Relaxed structures: Fm-3m K2Pt(111) on R-3c Al2O3(0001)

3 cells of K2Pt(111) on 4 of Al2O3(0001), with [11-2] along [1-210]; the film is strained by +3.5% and +3.5% in the plane and −3.2% along its normal. The learned potential PET-MAD placed the film on the substrate, for up to three pairs of terminations. DFT then relaxed up to 6 Å on each side of the interface, with the rest of the substrate held and the rest of the film rigid, and the same atoms of each slab alone.

The interface (64 Al, 36 K, 96 O and 18 Pt atoms), relaxed in r2SCAN+rVV10:
214
Lattice="9.4981 0 0 -4.7491 8.2256 0 0 0 53.76" pbc="T T F"
Al 0.001 2.742 6.932
Al 4.75 2.742 6.932
Al -2.374 6.855 6.932
Al 2.375 6.855 6.932
O 3.249 0.062 7.124
O 7.998 0.062 7.124
O 0.804 1.268 7.125
O 5.553 1.268 7.125
O 3.071 2.781 7.124
O 7.82 2.781 7.124
O 0.875 4.175 7.124
O 5.624 4.175 7.124
O -1.571 5.381 7.125
O 3.178 5.381 7.125
O 0.697 6.894 7.124
O 5.446 6.894 7.124
Al 2.375 1.37 8.007
Al 7.124 1.37 8.007
Al 0 5.483 8.007
Al 4.749 5.483 8.007
Al 0 0 8.27
Al 4.749 0 8.27
Al -2.374 4.112 8.27
Al 2.375 4.112 8.27
O 1.637 0.089 9.271
O 6.386 0.089 9.271
O 3.853 1.371 9.272
O 8.602 1.371 9.272
O 1.634 2.649 9.271
O 6.383 2.649 9.271
O -0.737 4.202 9.271
O 4.012 4.202 9.271
O 1.478 5.484 9.272
O 6.227 5.484 9.272
O -0.74 6.762 9.271
O 4.009 6.762 9.271
Al 0 2.741 10.146
Al 4.749 2.741 10.146
Al -2.375 6.854 10.146
Al 2.375 6.854 10.146
Al 2.374 1.371 10.603
Al 7.123 1.371 10.603
Al 0 5.484 10.603
Al 4.749 5.484 10.603
O 0.727 1.482 11.448
O 5.476 1.482 11.448
O -1.454 2.742 11.448
O 3.295 2.742 11.448
O 0.727 4.001 11.448
O 5.476 4.001 11.448
O -1.647 5.595 11.448
O 3.102 5.595 11.448
O -3.829 6.855 11.448
O 0.92 6.855 11.448
O -1.647 8.114 11.448
O 3.102 8.114 11.448
Al 0 0 12.286
Al 4.749 0 12.286
Al -2.375 4.113 12.286
Al 2.375 4.113 12.286
Al 0 2.742 12.769
Al 4.749 2.742 12.769
Al -2.375 6.855 12.769
Al 2.374 6.855 12.769
O 1.454 0 13.607
O 6.203 0 13.607
O -0.727 1.26 13.607
O 4.022 1.26 13.607
O 1.647 2.853 13.607
O 6.396 2.853 13.607
O -0.92 4.113 13.607
O 3.829 4.113 13.607
O -3.102 5.372 13.607
O 1.647 5.372 13.607
O -0.727 6.966 13.607
O 4.022 6.966 13.607
Al 2.374 1.371 14.445
Al 7.124 1.371 14.445
Al 0 5.484 14.445
Al 4.749 5.484 14.445
Al 0 0 14.928
Al 4.749 0 14.928
Al -2.375 4.113 14.928
Al 2.375 4.113 14.928
O 3.102 0.111 15.766
O 7.851 0.111 15.766
O 0.92 1.371 15.766
O 5.669 1.371 15.766
O 3.102 2.631 15.766
O 7.851 2.631 15.766
O 0.727 4.224 15.766
O 5.476 4.224 15.766
O -1.454 5.484 15.766
O 3.295 5.484 15.766
O 0.727 6.743 15.766
O 5.476 6.743 15.766
Al 0 2.742 16.604
Al 4.749 2.742 16.604
Al -2.375 6.855 16.604
Al 2.374 6.855 16.604
Al 2.374 1.371 17.086
Al 7.124 1.371 17.086
Al 0 5.484 17.086
Al 4.749 5.484 17.086
O -0.727 1.482 17.924
O 4.022 1.482 17.924
O 1.454 2.742 17.924
O 6.203 2.742 17.924
O -0.727 4.001 17.924
O 4.022 4.001 17.924
O -3.102 5.595 17.924
O 1.647 5.595 17.924
O -0.92 6.855 17.924
O 3.829 6.855 17.924
O -3.102 8.114 17.924
O 1.647 8.114 17.924
Al 4.749 0 18.758
Al -2.395 4.148 18.793
Al 2.415 4.113 18.793
Al 4.729 8.191 18.793
Al 0 2.742 19.084
Al 4.749 2.728 19.269
Al -2.362 6.862 19.269
Al 2.362 6.862 19.269
O 3.272 0.029 20.091
O 8.037 0.004 20.099
O 5.513 1.265 20.091
O 3.101 2.845 20.098
O 5.681 4.104 20.095
O -1.64 5.376 20.099
O 3.088 5.367 20.095
O 0.714 6.932 20.091
O -4.02 6.981 20.095
O 0.721 1.377 20.183
O -1.543 2.8 20.183
O 0.822 4.049 20.183
Al 4.749 5.484 21.078
Al 7.095 1.336 21.181
Al 2.419 1.364 21.181
Al -0.016 5.526 21.18
Al 4.749 0 21.319
Al 2.399 4.142 21.441
Al 7.086 4.12 21.441
Al 4.762 8.19 21.441
Al 0 2.742 21.516
O 6.294 0.08 22.246
O 3.908 1.298 22.247
O 8.655 1.353 22.227
O 1.624 2.707 22.227
O -0.781 4.166 22.226
O 3.983 4.211 22.237
O 6.234 5.457 22.236
O -0.703 6.848 22.246
O 4.03 6.784 22.237
O 1.602 0.032 22.328
O 6.35 2.71 22.328
O 1.546 5.485 22.328
Al 4.662 2.737 22.819
Al -2.327 6.782 22.819
Al 2.413 6.933 22.819
K -0.006 2.747 24.284
K 4.749 0.001 24.516
K 4.749 5.484 24.469
Pt 3.652 2.747 25.132
Pt -1.832 5.904 25.133
Pt 2.926 7.801 25.133
K 1.457 0.216 25.859
K 6.577 2.746 25.866
K 1.461 5.269 25.865
K 3.287 2.746 28.238
K -1.646 5.59 28.238
K 3.109 8.122 28.237
Pt 1.584 0.003 29.112
Pt 6.333 2.745 29.112
Pt 1.584 5.487 29.112
K 4.748 0.001 30.116
K -0.001 2.743 30.116
K 4.748 5.485 30.116
K 1.58 0.001 32.297
K 6.329 2.743 32.297
K 1.58 5.485 32.297
Pt 4.75 0.003 33.302
Pt 0.001 2.745 33.302
Pt 4.75 5.487 33.302
K 7.914 0.001 34.306
K 3.165 2.743 34.306
K -1.584 5.485 34.306
K 4.746 0.001 36.487
K -0.003 2.743 36.487
K 4.746 5.485 36.487
Pt 7.916 0.003 37.493
Pt 3.167 2.745 37.493
Pt -1.582 5.487 37.493
K 1.582 0.001 38.497
K 6.331 2.743 38.497
K 1.582 5.485 38.497
K 7.912 0.001 40.678
K 3.163 2.743 40.678
K -1.586 5.485 40.678
Pt 1.584 0.003 41.683
Pt 6.333 2.745 41.683
Pt 1.584 5.487 41.683
K 4.745 0 42.664
K -0.004 2.741 42.664
K 4.745 5.483 42.664
K 1.589 0.008 44.833
K 6.338 2.75 44.833
K 1.589 5.492 44.833
Pt 4.748 0.002 45.819
Pt -0.001 2.744 45.819
Pt 4.748 5.486 45.819
K 7.918 0.004 46.822
K 3.169 2.746 46.822
K -1.581 5.488 46.822

The strained slab of Fm-3m K2Pt(111) alone (36 K and 18 Pt atoms), relaxed in r2SCAN+rVV10:
54
Lattice="9.4981 0 0 -4.7491 8.2256 0 0 0 36" pbc="T T F"
K 4.749 0.004 6.582
K 0 2.746 6.582
K 4.749 5.488 6.582
Pt 7.913 0.003 7.534
Pt 3.164 2.745 7.534
Pt -1.585 5.487 7.534
K 1.583 0.003 8.568
K 6.332 2.745 8.568
K 1.583 5.487 8.568
K 7.914 0.002 10.727
K 3.165 2.744 10.727
K -1.584 5.486 10.727
Pt 1.582 0.001 11.72
Pt 6.332 2.743 11.72
Pt 1.582 5.485 11.72
K 4.746 -0.001 12.724
K -0.003 2.741 12.724
K 4.746 5.483 12.724
K 1.578 0 14.905
K 6.327 2.742 14.905
K 1.578 5.484 14.905
Pt 4.748 0.001 15.911
Pt -0.001 2.743 15.911
Pt 4.748 5.485 15.911
K 7.912 -0.001 16.915
K 3.163 2.741 16.915
K -1.586 5.483 16.915
K 4.744 0 19.096
K -0.005 2.742 19.096
K 4.744 5.484 19.096
Pt 7.915 0.001 20.101
Pt 3.165 2.743 20.101
Pt -1.584 5.485 20.101
K 1.58 -0.001 21.105
K 6.329 2.741 21.105
K 1.58 5.483 21.105
K 7.91 0 23.286
K 3.161 2.742 23.286
K -1.588 5.484 23.286
Pt 1.582 0.001 24.292
Pt 6.332 2.743 24.292
Pt 1.582 5.485 24.292
K -0.006 2.74 25.272
K 4.743 5.482 25.272
K -0.006 8.224 25.272
K 1.587 0.006 27.442
K 6.336 2.748 27.442
K 1.587 5.49 27.442
Pt 4.746 0.001 28.428
Pt -0.003 2.743 28.428
Pt 4.746 5.484 28.428
K 7.916 0.003 29.43
K 3.167 2.744 29.43
K -1.582 5.486 29.43
